Relaxed structures from a DFT study of these cases:
- the reaction MoOCl4 → MoOCl3* + Cl* at a full inhibitor layer of bis(dimethylamino)dimethylsilane (bound by SiMe2(NMe2)2 → SiC4H12N* + C2H6N*; 1.3 per nm²) on bare W(110)
- MoOCl4 adsorbed on a full inhibitor layer of bis(dimethylamino)dimethylsilane (bound by SiMe2(NMe2)2 → SiC4H12N* + C2H6N*; 1.3 per nm²), less one molecule per cell, on bare W(110)
- the reaction MoOCl4 → MoOCl3* + Cl* at a full inhibitor layer of bis(dimethylamino)dimethylsilane (bound by SiMe2(NMe2)2 → SiC4H12N* + C2H6N*; 1.3 per nm²), less one molecule per cell, on bare W(110)

They can include metastable forms and reference structures, such as a clean host or a free molecule. Learned potentials proposed many of the starting structures, and made any amorphous part.

A slab (C6Cl4H18MoN2OSiW84), relaxed in r2SCAN+rVV10 with the first 42 atoms held:
117
Lattice="12.9382 0 0 -5.9863 11.47 0 0 0 25" pbc="T T F"
W 3.862 0.273 6
W 11.586 0.819 6
W 6.373 1.365 6
W 1.159 1.912 6
W 8.883 2.458 6
W 3.669 3.004 6
W -1.545 3.55 6
W 6.179 4.096 6
W 0.965 4.643 6
W 8.69 5.189 6
W 3.476 5.735 6
W -1.738 6.281 6
W 5.986 6.827 6
W 0.772 7.374 6
W 8.497 7.92 6
W 3.283 8.466 6
W -1.931 9.012 6
W 5.793 9.558 6
W 0.579 10.104 6
W -4.635 10.651 6
W 3.09 11.197 6
W 0 0 8.235
W 7.724 0.546 8.235
W 2.51 1.092 8.235
W 10.235 1.639 8.235
W 5.021 2.185 8.235
W -0.193 2.731 8.235
W 7.531 3.277 8.235
W 2.317 3.823 8.235
W 10.042 4.37 8.235
W 4.828 4.916 8.235
W -0.386 5.462 8.235
W 7.338 6.008 8.235
W 2.124 6.554 8.235
W -3.09 7.101 8.235
W 4.635 7.647 8.235
W -0.579 8.193 8.235
W 7.145 8.739 8.235
W 1.931 9.285 8.235
W -3.283 9.832 8.235
W 4.441 10.378 8.235
W -0.772 10.924 8.235
W 1.127 1.925 10.45
W 3.679 3.015 10.449
W 3.871 0.248 10.476
W 11.57 0.805 10.5
W 6.379 1.359 10.494
W 8.872 2.432 10.482
W -1.55 3.555 10.461
W 6.189 4.099 10.476
W 0.962 4.647 10.476
W 8.68 5.173 10.468
W 3.476 5.744 10.461
W -1.743 6.277 10.453
W 5.995 6.849 10.471
W 0.776 7.375 10.461
W 8.49 7.92 10.486
W 3.303 8.482 10.47
W -1.917 9.012 10.463
W 5.798 9.582 10.501
W 0.584 10.12 10.458
W -4.638 10.653 10.49
W 3.082 11.188 10.48
W 2.493 1.167 12.531
W 10.207 1.621 12.585
W 5.014 2.237 12.633
W 10.069 4.348 12.587
W 4.812 4.944 12.582
W -0.362 5.451 12.631
W 2.13 6.571 12.627
W -3.058 7.038 12.59
W 4.646 7.654 12.611
W -0.567 8.135 12.582
W 1.885 9.289 12.599
W 0.019 0.003 12.746
W -0.172 2.77 12.658
W 7.482 3.305 12.709
W 2.328 3.89 12.659
W 7.383 5.99 12.718
W 7.152 8.678 12.683
W -3.279 9.781 12.722
W -0.801 10.93 12.712
W 7.681 0.559 12.768
W 4.443 10.398 12.814
O -2.074 10.578 14.242
N 7.447 4.652 14.463
H 7.616 1.462 14.698
Cl 3.295 2.19 14.682
Mo -3.932 11.392 14.712
Cl 0.018 1.528 14.849
H 5.325 4.652 14.825
H 9.576 4.664 14.809
Cl -4.548 8.967 14.909
Si 2.329 10.315 14.866
H 4.023 8.044 15.043
N 4.148 10.171 15.108
C 7.76 0.595 15.405
C 6.283 4.633 15.369
C 8.619 4.685 15.356
H 5.608 8.708 15.538
C 4.528 8.835 15.617
H 10.566 0.692 15.68
H 6.796 0.486 15.905
H 6.268 3.719 15.977
H 8.608 3.821 16.032
H 6.303 5.506 16.031
H 8.637 5.605 15.953
C 4.734 11.149 16.043
H 8.496 0.993 16.108
H 1.718 8.19 16.073
H 0.435 9.399 16.13
H 5.807 10.975 16.135
C 1.516 9.253 16.2
H 4.227 8.72 16.666
H 4.282 11.042 17.037
Cl -3.881 11.465 17.111
H 1.84 9.566 17.199

A slab (C6Cl4H18MoN2OSiW84, net moment 0.9 μB), relaxed in r2SCAN+rVV10 with the first 42 atoms held:
117
Lattice="12.9382 0 0 -5.9863 11.47 0 0 0 25" pbc="T T F"
W 3.862 0.273 6
W 11.586 0.819 6
W 6.373 1.365 6
W 1.159 1.912 6
W 8.883 2.458 6
W 3.669 3.004 6
W -1.545 3.55 6
W 6.179 4.096 6
W 0.965 4.643 6
W 8.69 5.189 6
W 3.476 5.735 6
W -1.738 6.281 6
W 5.986 6.827 6
W 0.772 7.374 6
W 8.497 7.92 6
W 3.283 8.466 6
W -1.931 9.012 6
W 5.793 9.558 6
W 0.579 10.104 6
W -4.635 10.651 6
W 3.09 11.197 6
W 0 0 8.235
W 7.724 0.546 8.235
W 2.51 1.092 8.235
W 10.235 1.639 8.235
W 5.021 2.185 8.235
W -0.193 2.731 8.235
W 7.531 3.277 8.235
W 2.317 3.823 8.235
W 10.042 4.37 8.235
W 4.828 4.916 8.235
W -0.386 5.462 8.235
W 7.338 6.008 8.235
W 2.124 6.554 8.235
W -3.09 7.101 8.235
W 4.635 7.647 8.235
W -0.579 8.193 8.235
W 7.145 8.739 8.235
W 1.931 9.285 8.235
W -3.283 9.832 8.235
W 4.441 10.378 8.235
W -0.772 10.924 8.235
W 1.13 1.925 10.45
W 3.68 3.017 10.447
W 3.871 0.247 10.475
W 11.571 0.805 10.501
W 6.378 1.358 10.496
W 8.871 2.432 10.483
W -1.55 3.555 10.46
W 6.189 4.099 10.478
W 0.961 4.646 10.478
W 8.679 5.174 10.468
W 3.476 5.743 10.463
W -1.743 6.278 10.453
W 5.995 6.849 10.472
W 0.776 7.374 10.462
W 8.49 7.919 10.486
W 3.304 8.481 10.47
W -1.917 9.013 10.464
W 5.798 9.582 10.502
W 0.584 10.12 10.456
W -4.639 10.649 10.492
W 3.082 11.188 10.479
W 2.493 1.167 12.517
W 10.206 1.625 12.586
W 5.01 2.234 12.631
W 10.07 4.349 12.588
W 4.809 4.942 12.583
W -0.362 5.452 12.633
W 2.128 6.57 12.628
W -3.055 7.047 12.59
W 4.646 7.653 12.611
W -0.566 8.136 12.584
W 1.884 9.289 12.596
W 0.012 0.009 12.743
W -0.177 2.765 12.663
W 7.481 3.304 12.709
W 2.325 3.881 12.657
W 7.382 5.992 12.715
W 7.154 8.678 12.689
W -3.279 9.781 12.725
W -0.796 10.92 12.719
W 7.684 0.559 12.771
W 4.445 10.399 12.813
O -2.088 10.608 14.237
N 7.449 4.653 14.46
H 7.647 1.469 14.698
Cl 3.276 2.18 14.684
H 5.328 4.658 14.827
H 9.58 4.662 14.803
Mo -3.948 11.38 14.754
Cl 0.008 1.52 14.858
Cl -4.575 8.963 14.933
Si 2.323 10.311 14.866
H 4.007 8.033 15.034
N 4.14 10.159 15.108
C 7.764 0.596 15.403
C 6.288 4.632 15.369
C 8.623 4.687 15.352
H 5.595 8.691 15.535
C 4.515 8.82 15.612
H 10.564 0.677 15.687
H 6.792 0.5 15.89
H 8.645 5.61 15.944
H 6.272 3.717 15.974
H 8.612 3.826 16.031
H 6.311 5.503 16.034
C 4.73 11.132 16.046
H 8.496 0.979 16.118
H 1.703 8.194 16.078
H 0.424 9.406 16.133
H 5.802 10.954 16.137
C 1.504 9.258 16.203
H 4.211 8.702 16.659
H 4.278 11.021 17.04
Cl 2.135 -0.001 17.146
H 1.829 9.571 17.202

A slab (C6Cl4H18MoN2OSiW84), relaxed in r2SCAN+rVV10 with the first 42 atoms held:
117
Lattice="12.9382 0 0 -5.9863 11.47 0 0 0 25" pbc="T T F"
W 3.862 0.273 6
W 11.586 0.819 6
W 6.373 1.365 6
W 1.159 1.912 6
W 8.883 2.458 6
W 3.669 3.004 6
W -1.545 3.55 6
W 6.179 4.096 6
W 0.965 4.643 6
W 8.69 5.189 6
W 3.476 5.735 6
W -1.738 6.281 6
W 5.986 6.827 6
W 0.772 7.374 6
W 8.497 7.92 6
W 3.283 8.466 6
W -1.931 9.012 6
W 5.793 9.558 6
W 0.579 10.104 6
W -4.635 10.651 6
W 3.09 11.197 6
W 0 0 8.235
W 7.724 0.546 8.235
W 2.51 1.092 8.235
W 10.235 1.639 8.235
W 5.021 2.185 8.235
W -0.193 2.731 8.235
W 7.531 3.277 8.235
W 2.317 3.823 8.235
W 10.042 4.37 8.235
W 4.828 4.916 8.235
W -0.386 5.462 8.235
W 7.338 6.008 8.235
W 2.124 6.554 8.235
W -3.09 7.101 8.235
W 4.635 7.647 8.235
W -0.579 8.193 8.235
W 7.145 8.739 8.235
W 1.931 9.285 8.235
W -3.283 9.832 8.235
W 4.441 10.378 8.235
W -0.772 10.924 8.235
W 3.886 0.256 10.432
W -1.562 3.555 10.438
W 11.583 0.821 10.498
W 6.387 1.37 10.479
W 1.14 1.901 10.476
W 8.869 2.437 10.474
W 3.664 2.992 10.474
W 6.174 4.098 10.491
W 0.952 4.629 10.482
W 8.674 5.181 10.477
W 3.469 5.726 10.469
W -1.736 6.289 10.459
W 5.986 6.839 10.468
W 0.786 7.362 10.458
W 8.485 7.915 10.477
W 3.308 8.479 10.465
W -1.929 9.003 10.462
W 5.808 9.591 10.51
W 0.584 10.107 10.466
W -4.632 10.66 10.477
W 3.098 11.193 10.49
W 10.041 4.378 12.548
W 2.578 1.084 12.588
W 10.218 1.63 12.599
W 4.788 4.917 12.586
W -0.414 5.522 12.607
W 2.106 6.596 12.614
W -3.121 7.056 12.618
W 4.645 7.646 12.602
W 7.174 8.706 12.631
W 1.946 9.275 12.614
W -3.279 9.768 12.618
W -0.734 10.929 12.56
W 7.713 0.561 12.746
W 5.01 2.206 12.664
W -0.257 2.789 12.701
W 7.471 3.294 12.707
W 2.265 3.855 12.726
W 7.363 5.994 12.737
W -0.588 8.172 12.651
W 4.47 10.406 12.828
W 0.059 0.018 12.931
N 7.446 4.625 14.469
Cl -1.552 9.625 14.56
H 7.485 1.372 14.725
Mo 1.347 1.955 14.697
O 0.432 0.218 14.786
H 9.574 4.708 14.779
Cl 3.782 1.364 14.88
H 5.333 4.568 14.86
Si 2.415 10.295 14.867
N 4.237 10.392 15.118
Cl -0.783 3.016 15.174
Cl 2.327 4.169 15.238
C 8.63 4.638 15.344
H 4.439 8.28 15.261
C 7.637 0.493 15.413
C 6.295 4.581 15.392
H 10.297 1.004 15.477
H 5.903 9.213 15.642
C 4.816 9.186 15.747
H 6.642 0.27 15.803
C 10.634 0.077 15.939
H 11.717 0.109 16.014
H 6.313 3.669 16.003
H 8.668 3.727 15.956
H 8.624 5.514 16.006
H 6.305 5.456 16.053
H 2.137 8.123 16.109
H 8.25 0.924 16.207
H 0.694 9.127 16.203
C 1.784 9.146 16.232
H 4.552 9.142 16.81
H 4.213 11.466 16.944
H 2.094 9.518 17.216
